Relaxed crystal structures

MnCoGa2 (P4/mmm), relaxed in r2SCAN:
{"group": "P4/mmm", "cell": {"a": 2.808, "c": 6.494}, "sites": [["Co", "1a", 0, 0, 0], ["Mn", "1b", 0, 0, 0.5], ["Ga", "2h", 0.5, 0.5, 0.2254]]}

FeCoGa2 (P4/mmm), relaxed in r2SCAN:
{"group": "P4/mmm", "cell": {"a": 2.786, "c": 6.301}, "sites": [["Co", "1a", 0, 0, 0], ["Fe", "1b", 0, 0, 0.5], ["Ga", "2h", 0.5, 0.5, 0.2377]]}

MnCo2Ga5 (R-3m), relaxed in r2SCAN:
{"group": "R-3m", "cell": {"a": 3.977, "c": 26.326}, "sites": [["Mn", "3a", 0, 0, 0], ["Co", "6c", 0, 0, 0.1916], ["Ga", "6c", 0, 0, 0.0987], ["Ga", "6c", 0, 0, 0.2846], ["Ga", "3b", 0, 0, 0.5]]}

CoGa2 (P4/mmm), relaxed in r2SCAN:
{"group": "P4/mmm", "cell": {"a": 2.736, "c": 5.611}, "sites": [["Co", "1a", 0, 0, 0], ["Ga", "2h", 0.5, 0.5, 0.2741]]}

MnCo3Ga8 (P4/mmm), relaxed in r2SCAN:
{"group": "P4/mmm", "cell": {"a": 8.292, "c": 2.649}, "sites": [["Mn", "1a", 0, 0, 0], ["Co", "2f", 0, 0.5, 0], ["Co", "1c", 0.5, 0.5, 0], ["Ga", "4m", 0.2549, 0, 0.5], ["Ga", "4o", 0.2501, 0.5, 0.5]]}

MnCo2Ga3Ge2 (R-3m), relaxed in r2SCAN:
{"group": "R-3m", "cell": {"a": 3.968, "c": 25.935}, "sites": [["Mn", "3a", 0, 0, 0], ["Co", "6c", 0, 0, 0.1938], ["Ge", "6c", 0, 0, 0.0999], ["Ga", "6c", 0, 0, 0.2877], ["Ga", "3b", 0, 0, 0.5]]}

MnCoGa2 (R-3m), relaxed in r2SCAN:
{"group": "R-3m", "cell": {"a": 2.821, "c": 24.251}, "sites": [["Mn", "3a", 0, 0, 0], ["Co", "3b", 0, 0, 0.5], ["Ga", "6c", 0, 0, 0.2444]]}

GdCo2Ga2 (I4/mmm), relaxed in r2SCAN:
{"group": "I4/mmm", "cell": {"a": 4.08, "c": 9.769}, "sites": [["Gd", "2a", 0, 0, 0], ["Co", "4d", 0, 0.5, 0.25], ["Ga", "4e", 0, 0, 0.3672]]}
